Relaxed structures: ZnGeO3

In ZnGeO3, one Ge atom in 8 was replaced by Mg or Ag. All runs used one cell of 40 atoms, in which the atoms and the lattice relaxed.

Mg substituting for Ge in ZnGeO3 (Pnma), 1 in 8, spin-polarized, relaxed in r2SCAN:
40
Lattice="-5.1068 0.0196 -4.958 5.1169 -0.0429 -4.9682 0.0455 -7.3953 -0.017" pbc="T T T"
O 0.358 -1.991 -9.34
O -1.046 -6.834 -8.372
O -0.965 -4.161 -8.361
Zn 0.277 -5.593 -7.515
Zn -0.186 -1.902 -7.43
O -2.878 -5.546 -6.86
O 2.328 -5.546 -6.809
O 0.883 -0.418 -6.587
O 1.029 -3.229 -6.511
O 3.606 -3.182 -5.962
O 3.439 -0.503 -5.959
O -1.561 -3.227 -5.876
O -1.57 -0.448 -5.856
O -0.276 -5.548 -5.56
Ge 0.028 -3.709 -4.972
Zn 2.372 -1.89 -5.006
Zn -2.86 -1.727 -5.046
Ge 0.005 -0.012 -4.963
Zn 2.915 -5.692 -4.898
Zn -2.317 -5.528 -4.937
O 0.332 -1.871 -4.383
O 1.626 -6.971 -4.087
O 1.617 -4.192 -4.067
O -3.383 -6.916 -3.984
O -3.55 -4.237 -3.981
O -0.828 -7.001 -3.356
O -0.973 -4.19 -3.432
O -2.273 -1.872 -3.134
O 2.934 -1.872 -3.084
Zn 0.241 -5.516 -2.514
Ge -2.531 -3.688 -2.488
Ge 2.581 -3.719 -2.493
Ge -2.553 0.01 -2.479
Ge 2.558 -0.021 -2.484
Zn -0.222 -1.826 -2.428
O 1.021 -3.258 -1.582
O 1.102 -0.584 -1.571
O -0.303 -5.428 -0.603
Ge 0.023 -3.698 -0.009
Mg 0 0 0

Mg substituting for Ge in ZnGeO3 (Pnma), 1 in 8, spin-polarized, relaxed in PBEsol:
40
Lattice="-5.1089 0.0208 -4.979 5.1193 -0.0429 -4.9896 0.0464 -7.408 -0.0162" pbc="T T T"
O 0.37 -1.993 -9.385
O -1.039 -6.843 -8.402
O -0.952 -4.171 -8.38
Zn 0.273 -5.608 -7.54
Zn -0.175 -1.902 -7.482
O -2.895 -5.552 -6.888
O 2.304 -5.553 -6.841
O 0.871 -0.416 -6.632
O 1.022 -3.219 -6.542
O 3.602 -3.177 -5.981
O 3.429 -0.499 -5.971
O -1.577 -3.229 -5.887
O -1.577 -0.45 -5.871
O -0.296 -5.555 -5.585
Zn -2.849 -1.741 -5.062
Zn -2.323 -5.537 -4.966
Ge 0.028 -3.715 -4.992
Zn 2.38 -1.893 -5.019
Ge 0.005 -0.011 -4.984
Zn 2.905 -5.689 -4.923
O 0.353 -1.875 -4.4
O 1.634 -6.981 -4.113
O 1.634 -4.201 -4.098
O -3.372 -6.931 -4.014
O -3.546 -4.253 -4.004
O -0.814 -7.014 -3.353
O -0.965 -4.211 -3.443
O -2.247 -1.877 -3.144
O 2.952 -1.878 -3.097
Zn 0.232 -5.528 -2.502
Ge -2.531 -3.694 -2.498
Ge 2.583 -3.725 -2.503
Ge -2.554 0.01 -2.489
Ge 2.56 -0.021 -2.495
Zn -0.216 -1.822 -2.444
O 1.009 -3.259 -1.605
O 1.096 -0.587 -1.583
O -0.313 -5.437 -0.6
Ge 0.023 -3.704 -0.008
Mg 0 0 0

Ag substituting for Ge in ZnGeO3 (Pnma), 1 in 8, spin-polarized, relaxed in r2SCAN:
40
Lattice="-5.0969 0.0487 -5.024 5.0818 -0.0273 -5.0088 0.0553 -7.4294 0.0158" pbc="T T T"
O 0.417 -2.011 -9.38
O -0.979 -6.795 -8.371
O -0.979 -4.111 -8.419
Zn 0.241 -5.473 -7.51
Zn -0.187 -1.873 -7.481
O -2.863 -5.566 -6.935
O 2.264 -5.552 -6.934
O 0.989 -3.266 -6.58
O 0.93 -0.423 -6.64
O 3.569 -3.177 -5.969
O -1.568 -3.258 -5.922
O -1.555 -0.441 -5.948
O 3.354 -0.434 -5.912
O -0.28 -5.553 -5.555
Zn 2.756 -5.601 -4.973
Zn -2.301 -5.498 -5.006
Ge 0.02 -3.704 -5.008
Zn 2.341 -1.91 -5.011
Zn -2.716 -1.807 -5.044
Ge -0.008 0.011 -5.016
O 0.32 -1.855 -4.462
O -3.314 -6.974 -4.105
O 1.595 -6.967 -4.069
O 1.608 -4.15 -4.095
O -3.529 -4.231 -4.048
O -0.89 -6.985 -3.377
O -0.948 -4.142 -3.437
O -2.224 -1.856 -3.083
O 2.903 -1.842 -3.082
Zn 0.227 -5.535 -2.536
Ge -2.521 -3.69 -2.504
Ge 2.569 -3.728 -2.496
Zn -0.201 -1.935 -2.507
Ge -2.548 0.024 -2.512
Ge 2.541 -0.014 -2.504
O 1.02 -3.297 -1.598
O 1.02 -0.613 -1.646
O -0.377 -5.397 -0.637
Ge 0.028 -3.715 0.008
Ag 0 0 0

Ag substituting for Ge in ZnGeO3 (Pnma), 1 in 8, spin-polarized, relaxed in PBEsol:
40
Lattice="-5.0934 0.0474 -5.0366 5.0857 -0.0282 -5.0288 0.0549 -7.4475 0.0142" pbc="T T T"
O 0.441 -2.012 -9.412
O -0.978 -6.793 -8.407
O -0.959 -4.117 -8.431
Zn 0.24 -5.49 -7.53
Zn -0.179 -1.881 -7.515
O -2.874 -5.582 -6.951
O 2.248 -5.564 -6.955
O 0.927 -0.426 -6.675
O 0.988 -3.261 -6.606
O 3.574 -3.174 -5.989
O -1.545 -0.459 -5.968
O -1.58 -3.264 -5.926
O 3.343 -0.426 -5.913
O -0.295 -5.569 -5.579
Zn -2.71 -1.803 -5.055
Zn 2.757 -5.626 -4.996
Zn -2.302 -5.508 -5.025
Ge 0.024 -3.714 -5.026
Zn 2.349 -1.92 -5.027
Ge -0.004 0.01 -5.033
O 0.342 -1.859 -4.472
O -3.295 -7.002 -4.138
O 1.592 -6.97 -4.083
O -3.526 -4.254 -4.062
O 1.627 -4.164 -4.125
O -0.88 -7.002 -3.376
O -0.941 -4.167 -3.445
O -2.201 -1.864 -3.096
O 2.921 -1.847 -3.1
Zn 0.226 -5.547 -2.536
Ge -2.519 -3.7 -2.511
Ge 2.57 -3.738 -2.507
Zn -0.193 -1.938 -2.522
Ge -2.547 0.024 -2.518
Ge 2.543 -0.014 -2.514
O 1.006 -3.311 -1.62
O 1.025 -0.635 -1.644
O -0.394 -5.416 -0.639
Ge 0.027 -3.724 0.007
Ag 0 0 0
